Relaxed structures from a DFT study of the aqueous equilibrium [La(H2O)9]³⁺ + C5H7O2⁻ ⇌ [La(C5H7O2)(H2O)7]²⁺ + 2 H2O; ligand, in any protonation state: acetylacetonate

They can include metastable forms and fragments. Learned potentials proposed many of the starting structures.

A dissolved species (5 C, 21 H, 1 La and 9 O atoms, charge +2, singlet), relaxed in B3LYP-D4 in a continuum of water:
36
pbc="F F F"
La 0.811 0.279 0.772
C -3.821 -0.885 -0.075
C -2.412 -0.494 -0.448
O -1.675 -0.059 0.497
C -2.001 -0.617 -1.794
C -0.765 -0.186 -2.322
C -0.533 -0.292 -3.81
O 0.187 0.308 -1.633
H -3.786 -1.654 0.715
H -4.397 -1.265 -0.928
H -4.337 -0.009 0.351
H -2.731 -1.012 -2.499
H 0.376 -0.889 -3.994
H -0.344 0.715 -4.218
H -1.38 -0.744 -4.342
O 1.964 2.389 -0.372
O 2.369 -1.276 2.318
O 2.945 -0.684 -0.542
O 0.316 -2.3 0.223
O 2.108 1.666 2.664
O -0.546 2.502 1.401
O -0.56 -0.373 2.999
H 1.868 2.353 -1.337
H 2.919 2.468 -0.219
H 1.973 -1.446 3.187
H 2.546 -2.155 1.948
H 2.93 -0.452 -1.484
H 3.806 -0.372 -0.221
H 1.087 -2.771 -0.131
H -0.369 -2.399 -0.458
H 2.138 2.631 2.567
H 3.025 1.398 2.83
H -0.232 3.289 0.929
H -1.465 2.382 1.113
H -0.566 0.282 3.714
H -1.448 -0.328 2.599

A dissolved species (5 C, 19 H, 1 La and 8 O atoms, charge +2, singlet), relaxed in B3LYP-D4 in a continuum of water:
33
pbc="F F F"
La 0.582 0.789 0.723
C -3.614 -1.106 -0.748
C -2.111 -0.973 -0.698
O -1.648 -0.077 0.084
C -1.323 -1.824 -1.502
C 0.084 -1.822 -1.576
C 0.771 -2.797 -2.501
O 0.846 -1.043 -0.91
H -4.051 -0.143 -1.059
H -3.992 -1.319 0.265
H -3.948 -1.894 -1.434
H -1.851 -2.544 -2.127
H 1.463 -3.426 -1.916
H 0.064 -3.44 -3.041
H 1.381 -2.237 -3.228
O 0.237 -1.143 2.501
O -1.073 1.725 2.57
O 2.238 1.739 -1.109
O 1.824 2.805 2.006
O -0.523 2.905 -0.395
O 2.965 -0.109 1.496
H -0.661 -1.174 2.867
H 0.399 -2.038 2.161
H -2.015 1.615 2.363
H -0.975 2.66 2.813
H 2.81 1.089 -1.547
H 2.834 2.448 -0.819
H 2.793 2.759 2.034
H 1.621 3.709 1.718
H -0.252 3.086 -1.309
H -1.493 2.922 -0.408
H 3.644 -0.16 0.805
H 2.975 -0.98 1.924

A dissolved species (5 C, 17 H, 1 La and 7 O atoms, charge +2, singlet), relaxed in B3LYP-D4 in a continuum of water:
30
pbc="F F F"
La -0.837 -0.365 0.788
C 0.011 0.257 -3.904
C 0.352 0.273 -2.435
O -0.57 -0.107 -1.636
C 1.637 0.694 -2.035
C 2.107 0.768 -0.708
C 3.514 1.245 -0.452
O 1.42 0.458 0.324
H -0.861 0.909 -4.08
H -0.286 -0.764 -4.197
H 0.845 0.588 -4.537
H 2.328 0.991 -2.823
H 4.066 0.465 0.098
H 4.054 1.491 -1.376
H 3.482 2.135 0.198
O -2.533 -1.26 2.652
O 0.674 -1.888 2.337
O -2.68 1.44 0.385
O -0.466 1.432 2.67
O -1.53 -2.76 -0.023
H -3.288 1.329 -0.363
H -1.759 -2.876 -0.959
H -2.197 -1.352 3.558
H 1.512 -1.497 2.631
H -0.878 1.273 3.534
H 0.267 -2.253 3.139
H -2.22 -3.228 0.474
H -3.383 -0.801 2.745
H -3.234 1.727 1.128
H 0.454 1.673 2.867

A dissolved species (5 C, 15 H, 1 La and 6 O atoms, charge +2, singlet), relaxed in B3LYP-D4 in a continuum of water:
27
pbc="F F F"
La 1.007 -0.041 -1.074
C -0.978 0.962 3.175
C -0.957 0.429 1.765
O 0.16 0.506 1.148
C -2.138 -0.11 1.216
C -2.279 -0.638 -0.083
C -3.617 -1.183 -0.513
O -1.339 -0.695 -0.949
H -0.685 2.025 3.163
H -0.223 0.427 3.775
H -1.961 0.861 3.652
H -3.022 -0.118 1.853
H -4.38 -1.098 0.271
H -3.956 -0.644 -1.413
H -3.502 -2.242 -0.797
O 2.747 0.326 -3.037
O 3.122 -0.058 0.439
O 1.655 -2.554 -1.308
O 0.928 2.547 -1.517
H 0.946 -3.212 -1.222
H 3.075 0.396 1.296
H 3.312 1.114 -3.052
H 0.747 3.135 -0.766
H 2.383 -2.887 -0.759
H 3.321 -0.408 -3.31
H 3.978 0.191 0.056
H 1.655 2.968 -2.005

A dissolved species (5 C, 15 H, 1 La and 6 O atoms, charge +2, singlet), relaxed in B3LYP-D4 in a continuum of water:
27
pbc="F F F"
La 0.531 0.055 -1.282
C 0.047 -2.497 2.755
C -0.108 -1.279 1.88
O 0.327 -1.383 0.682
C -0.707 -0.12 2.412
C -0.897 1.096 1.726
C -1.577 2.24 2.433
O -0.53 1.313 0.52
H -0.37 -2.353 3.76
H -0.446 -3.357 2.273
H 1.118 -2.745 2.838
H -1.052 -0.168 3.445
H -2.489 2.515 1.877
H -0.915 3.121 2.422
H -1.845 1.997 3.469
O 2.942 0.79 -1.896
O 1.321 -2.301 -2.137
O -1.364 -0.321 -3.011
O 0.24 2.48 -2.286
H 3.539 0.165 -2.337
H 3.072 1.64 -2.347
H 1.293 -2.523 -3.081
H 1.012 -3.095 -1.673
H -1.486 0.34 -3.711
H -1.422 -1.183 -3.453
H 0.327 2.608 -3.244
H -0.561 2.965 -2.033

A dissolved species (5 C, 21 H, 1 La and 9 O atoms, charge +2, singlet), relaxed in B3LYP-D4 in a continuum of water:
36
pbc="F F F"
La -0.354 -1.03 0.307
C -0.299 3.704 1.227
C -0.005 2.46 0.424
O -0.615 1.399 0.781
C 0.9 2.547 -0.658
C 1.216 1.511 -1.563
C 2.147 1.806 -2.714
O 0.767 0.32 -1.489
H -1.376 3.934 1.152
H -0.084 3.51 2.29
H 0.279 4.574 0.89
H 1.352 3.52 -0.845
H 1.632 1.582 -3.663
H 3.018 1.132 -2.654
H 2.494 2.847 -2.726
O -1.83 -3.265 0.271
O -0.371 -1.443 2.96
O -2.142 -0.616 -1.636
O 0.452 -2.373 -1.902
O -2.812 -0.618 1.289
O 1.235 -3.085 0.952
O 1.972 -0.158 1.328
H -2.667 -3.217 -0.216
H -1.382 -4.052 -0.077
H 0.465 -1.239 3.408
H -1.044 -0.931 3.436
H -2.954 -0.214 -1.289
H -1.805 0.015 -2.291
H -0.256 -2.75 -2.447
H 0.752 -1.579 -2.383
H -2.893 0.28 1.649
H -3.081 -1.205 2.014
H 1.316 -3.756 0.257
H 0.996 -3.576 1.754
H 2.254 0.71 0.995
H 2.725 -0.747 1.167

A dissolved species (5 C, 19 H, 1 La and 8 O atoms, charge +2, singlet), relaxed in B3LYP-D4 in a continuum of water:
33
pbc="F F F"
La -1.14 0.312 0.206
C 3.133 1.515 -1.688
C 2.148 0.598 -1.004
O 0.959 1.043 -0.872
C 2.584 -0.668 -0.563
C 1.784 -1.639 0.075
C 2.401 -2.965 0.448
O 0.551 -1.487 0.367
H 3.203 2.458 -1.121
H 4.133 1.072 -1.779
H 2.754 1.77 -2.692
H 3.627 -0.926 -0.747
H 3.466 -3.026 0.187
H 2.28 -3.131 1.531
H 1.855 -3.774 -0.065
O -2.048 -1.283 2.142
O -2.248 -1.714 -1.084
O 0.273 0.992 2.334
O -3.608 1.024 0.922
O -2.051 1.139 -2.141
O -1.169 2.969 0.328
H -1.412 -1.975 2.386
H -2.864 -1.76 1.923
H -2.158 -2.581 -0.659
H -3.191 -1.632 -1.297
H -0.182 1.476 3.041
H 0.719 0.253 2.779
H -3.889 0.833 1.831
H -3.908 1.93 0.748
H -1.598 1.911 -2.517
H -2.066 0.481 -2.854
H -1.939 3.406 -0.069
H -0.399 3.379 -0.096

A dissolved species (5 C, 23 H, 1 La and 10 O atoms, charge +2, singlet), relaxed in B3LYP-D4 in a continuum of water:
39
pbc="F F F"
La -0.877 -1.106 -0.267
C 2.432 0.727 2.32
C 1.559 1.249 1.202
O 0.599 0.498 0.839
C 1.85 2.513 0.647
C 1.169 3.167 -0.406
C 1.638 4.546 -0.812
O 0.183 2.692 -1.062
H 3.229 1.425 2.607
H 1.804 0.508 3.199
H 2.884 -0.229 2.002
H 2.691 3.05 1.085
H 2.497 4.898 -0.226
H 0.804 5.258 -0.696
H 1.905 4.536 -1.882
O -3.368 -1.15 -1.238
O -2.533 -1.028 1.825
O -1.815 -3.611 0.043
O 1.467 -2.313 -0.678
O -1.944 1.29 -0.234
O -0.958 -2.419 -2.6
O 0.089 -2.259 2.008
O 0.362 0.24 -2.182
H -4.032 -0.769 -0.642
H -3.693 -2.043 -1.436
H -1.999 -1.296 2.592
H -2.876 -0.148 2.046
H -2.28 -3.746 0.883
H -1.138 -4.306 0.02
H 2.094 -2.193 0.053
H 1.935 -1.991 -1.465
H -1.176 1.875 -0.476
H -2.633 1.47 -0.891
H -1.284 -3.327 -2.503
H -0.104 -2.504 -3.053
H 0.857 -1.762 2.331
H 0.396 -3.176 1.929
H 0.352 1.171 -1.841
H -0.086 0.267 -3.041

A dissolved species (5 C, 17 H, 1 La and 7 O atoms, charge +2, singlet), relaxed in B3LYP-D4 in a continuum of water:
30
pbc="F F F"
La 0.662 -0.394 -0.968
C 0.432 0.901 3.648
C -0.11 0.672 2.26
O 0.731 0.273 1.383
C -1.477 0.908 2.01
C -2.125 0.787 0.763
C -3.604 1.071 0.675
O -1.548 0.449 -0.327
H -0.342 1.214 4.36
H 1.217 1.675 3.603
H 0.912 -0.023 4.01
H -2.087 1.226 2.855
H -4.034 1.378 1.637
H -4.122 0.164 0.319
H -3.78 1.858 -0.075
O 2.842 1.07 -0.874
O 0.211 1.395 -2.829
O 2.073 -1.171 -3.097
O 1.904 -2.443 0.105
O -0.892 -2.414 -1.605
H 3.51 0.943 -1.566
H 3.337 1.104 -0.04
H -0.341 2.157 -2.592
H 0.966 1.765 -3.314
H 2.762 -1.843 -2.971
H 1.597 -1.444 -3.898
H 1.693 -2.647 1.03
H 1.892 -3.297 -0.355
H -0.529 -3.135 -2.143
H -1.75 -2.2 -2.005

A dissolved species with 12 outer waters (5 C, 45 H, 1 La and 21 O atoms, charge +2, singlet), relaxed in B3LYP-D4 in a continuum of water:
72
pbc="F F F"
La 0.043 -0.536 0.096
C -4.572 -1.949 -0.612
C -3.177 -1.553 -1.03
O -2.468 -0.956 -0.157
C -2.753 -1.842 -2.347
C -1.567 -1.382 -2.951
C -1.352 -1.619 -4.423
O -0.646 -0.739 -2.339
H -4.52 -2.545 0.314
H -5.102 -2.516 -1.387
H -5.146 -1.037 -0.377
H -3.456 -2.375 -2.986
H -0.373 -2.1 -4.576
H -1.317 -0.645 -4.941
H -2.141 -2.234 -4.873
O 1.539 1.534 -0.917
O 1.899 -2.03 1.371
O 2.073 -1.441 -1.538
O -0.51 -3.136 -0.14
O 1.192 0.881 1.998
O -1.316 1.73 -0.074
O -1.116 -1.01 2.479
H 1.371 1.528 -1.889
H 2.473 1.244 -0.811
H 1.583 -2.264 2.282
H 2.037 -2.872 0.889
H 1.793 -1.207 -2.437
H 2.86 -0.877 -1.343
H 0.299 -3.645 -0.371
H -1.147 -3.319 -0.85
H 0.765 1.7 2.329
H 1.688 0.518 2.764
H -0.832 2.533 0.21
H -2.172 1.701 0.417
H -1.416 -0.167 2.906
H -1.923 -1.529 2.338
O 0.68 1.256 -3.505
H 1.177 1.066 -4.314
H 0.25 0.405 -3.226
O -0.692 5.134 -1.843
H -0.096 5.517 -2.505
H -1.031 4.296 -2.251
O 0.541 3.836 0.246
H 1.034 3.102 -0.191
H 0.159 4.38 -0.486
O 0.929 -2.243 3.9
H 0.126 -1.801 3.543
H 1.52 -1.508 4.167
O -3.618 1.118 1.275
H -3.344 0.247 0.906
H -3.178 1.174 2.15
O 2.769 -0.131 4.07
H 3.499 -0.32 3.437
H 3.128 0.485 4.727
O -0.083 3.233 2.8
H 0.099 3.615 1.905
H 0.388 3.79 3.438
O -1.961 1.355 3.508
H -1.326 2.083 3.308
H -2.191 1.442 4.446
O 2.05 -3.977 -0.603
H 2.592 -4.705 -0.942
H 2.237 -3.184 -1.158
O 4.259 -0.798 1.83
H 3.444 -1.334 1.637
H 4.98 -1.44 1.914
O 4.003 0.304 -0.666
H 4.834 0.534 -1.108
H 4.243 -0.026 0.235
O -1.597 2.691 -2.703
H -1.586 2.281 -1.809
H -0.83 2.278 -3.153

A dissolved species with 12 outer waters (5 C, 45 H, 1 La and 21 O atoms, charge +2, singlet), relaxed in B3LYP-D4 in a continuum of water:
72
pbc="F F F"
La -0.332 -0.33 0.467
C -4.857 -1.795 -0.52
C -3.474 -1.296 -0.86
O -2.82 -0.742 0.077
C -2.995 -1.456 -2.183
C -1.81 -0.897 -2.69
C -1.516 -1.01 -4.165
O -0.951 -0.256 -1.985
H -4.786 -2.516 0.312
H -5.359 -2.269 -1.372
H -5.467 -0.949 -0.163
H -3.647 -1.965 -2.892
H -0.497 -1.403 -4.308
H -1.54 -0.004 -4.616
H -2.237 -1.651 -4.689
O 1.002 1.807 -0.504
O 1.255 -1.918 2.004
O 1.941 -1.086 -0.838
O -0.754 -2.903 -0.088
O 0.77 1.105 2.505
O -1.903 1.79 0.97
O -1.777 -1.093 2.597
H 1.009 1.783 -1.492
H 1.934 1.635 -0.231
H 0.732 -2.384 2.702
H 1.588 -2.636 1.423
H 2.117 -0.939 -1.797
H 2.564 -0.46 -0.401
H 0.09 -3.387 -0.208
H -1.266 -3.047 -0.9
H 0.72 2.086 2.579
H 1.708 0.851 2.654
H -1.507 2.636 0.631
H -2.716 1.642 0.462
H -1.65 -0.505 3.382
H -2.686 -0.973 2.277
O 1.906 -3.641 -0.066
H 2.613 -4.267 -0.28
H 2.133 -2.777 -0.494
O 5.095 0.42 -1.95
H 4.343 0.115 -2.51
H 5.701 -0.335 -1.91
O -2.243 2.787 3.585
H -1.91 2.046 4.133
H -2.271 2.403 2.68
O -0.921 0.533 4.571
H -0.161 0.708 3.962
H -0.55 0.159 5.383
O 3.217 -0.177 2.706
H 2.614 -0.946 2.549
H 3.688 -0.356 3.533
O 3.508 0.97 0.227
H 3.7 0.574 1.103
H 4.243 0.772 -0.398
O -0.472 3.977 0.225
H 0.178 3.307 -0.097
H -0.188 4.138 1.151
O 0.212 3.802 2.902
H -0.675 3.574 3.281
H 0.656 4.359 3.557
O -0.435 -3.166 3.771
H -0.632 -4.066 3.468
H -1.129 -2.597 3.368
O 2.803 -0.358 -3.346
H 2.097 0.334 -3.46
H 2.789 -0.899 -4.149
O 0.794 1.382 -3.175
H 0.376 1.959 -3.856
H 0.092 0.755 -2.855
O -0.314 3.009 -5.111
H -1.064 3.534 -4.788
H -0.678 2.503 -5.854

A dissolved species with 12 outer waters (5 C, 43 H, 1 La and 20 O atoms, charge +2, singlet), relaxed in B3LYP-D4 in a continuum of water:
69
pbc="F F F"
La -0.322 -0.348 0.017
C -4.163 -0.291 -3.015
C -2.809 -0.745 -2.531
O -2.395 -0.23 -1.438
C -2.089 -1.68 -3.302
C -0.806 -2.186 -3.015
C -0.171 -3.156 -3.979
O -0.116 -1.875 -1.986
H -4.124 0.792 -3.221
H -4.906 -0.44 -2.215
H -4.488 -0.817 -3.921
H -2.565 -2.036 -4.214
H 0.115 -4.073 -3.438
H -0.83 -3.415 -4.817
H 0.758 -2.712 -4.374
O -1.605 -2.522 0.705
O -2.211 0.617 1.61
O 1.827 0.323 -1.403
O 1.019 0.969 1.916
O -0.593 2.192 -0.815
O 1.628 -1.978 0.874
H -2.27 -2.338 1.413
H -1.009 -3.214 1.077
H -2.72 1.31 1.137
H -1.866 0.997 2.449
H 2.352 -0.482 -1.588
H 2.462 1.032 -1.13
H 1.884 0.548 2.143
H 1.217 1.886 1.597
H -0.428 2.081 -1.783
H -1.546 2.413 -0.725
H 2.107 -2.237 0.052
H 2.289 -1.508 1.438
O 2.493 -2.361 -1.679
H 1.533 -2.356 -1.936
H 2.924 -3.057 -2.196
O 0.334 -4.239 1.672
H 0.929 -3.469 1.504
H 0.32 -4.349 2.634
O 0.955 5.849 1.834
H 0.716 6.542 1.197
H 0.245 5.873 2.495
O 3.449 2.34 -0.573
H 2.749 2.861 -0.096
H 3.8 2.924 -1.262
O 3.305 -0.431 2.37
H 3.621 -0.638 3.261
H 4.061 0.005 1.89
O -3.316 2.076 -0.407
H -3.194 1.214 -0.885
H -4.15 2.459 -0.716
O 1.339 3.371 0.707
H 1.161 4.263 1.089
H 0.583 3.138 0.118
O -1.314 -1.56 4.626
H -0.558 -2.091 4.33
H -1.06 -0.627 4.432
O -3.325 -1.701 2.691
H -3.152 -0.813 2.31
H -2.679 -1.744 3.435
O -0.785 1.058 3.902
H -0.011 1.088 3.281
H -0.671 1.792 4.524
O 5.185 0.884 0.968
H 5.69 0.319 0.363
H 4.615 1.442 0.384
O 0.181 1.411 -3.337
H -0.44 0.738 -3.656
H 0.837 0.913 -2.796

A dissolved species with 12 outer waters (5 C, 43 H, 1 La and 20 O atoms, charge +2, singlet), relaxed in B3LYP-D4 in a continuum of water:
69
pbc="F F F"
La -0.468 0.095 0.207
C -4.485 -1.209 -2.259
C -3.018 -1.256 -1.912
O -2.646 -0.538 -0.922
C -2.161 -2.061 -2.688
C -0.77 -2.208 -2.512
C -0.002 -3.107 -3.447
O -0.091 -1.62 -1.605
H -4.751 -0.18 -2.553
H -5.08 -1.452 -1.364
H -4.75 -1.894 -3.074
H -2.617 -2.624 -3.501
H 0.543 -3.863 -2.858
H -0.647 -3.608 -4.179
H 0.755 -2.508 -3.98
O -0.924 -2.215 1.356
O -2.396 0.686 1.94
O 1.295 1.034 -1.527
O 0.606 2.005 1.76
O -1.5 2.333 -0.868
O 1.936 -0.782 1.002
H -1.66 -2.148 2.011
H -0.145 -2.45 1.908
H -3.105 1.195 1.492
H -2.064 1.21 2.703
H 1.977 0.342 -1.66
H 1.764 1.903 -1.445
H 1.571 1.886 1.918
H 0.508 2.874 1.287
H -1.411 2.115 -1.827
H -2.462 2.323 -0.671
H 2.344 -1.197 0.203
H 1.837 -1.466 1.703
O -0.775 1.377 -3.344
H 0.037 1.145 -2.837
H -1.224 0.531 -3.498
O 3.255 1.328 2.015
H 3.615 1.127 2.892
H 2.913 0.469 1.652
O 4.091 -3.177 -3.07
H 4.93 -3.452 -2.666
H 4.349 -2.795 -3.925
O 1.222 -2.372 3.102
H 0.717 -1.874 3.792
H 1.601 -3.149 3.538
O -4.032 1.6 -0.045
H -4.966 1.706 -0.276
H -3.734 0.734 -0.428
O -0.848 1.645 3.982
H -0.226 1.901 3.251
H -0.895 2.402 4.584
O 2.593 -1.431 -1.524
H 1.648 -1.683 -1.676
H 3.144 -2.04 -2.065
O -0.436 -0.951 4.764
H -0.522 0.016 4.568
H -0.333 -1.016 5.726
O 2.492 3.452 -1.267
H 2.762 3.898 -2.084
H 3.322 3.326 -0.732
O 0.247 4.194 0.195
H 1.054 4.058 -0.35
H -0.445 3.668 -0.266
O -2.778 -1.696 3.34
H -2.047 -1.528 3.974
H -2.871 -0.833 2.879
O 4.618 2.979 0.327
H 4.206 2.33 0.95
H 5.332 2.493 -0.112
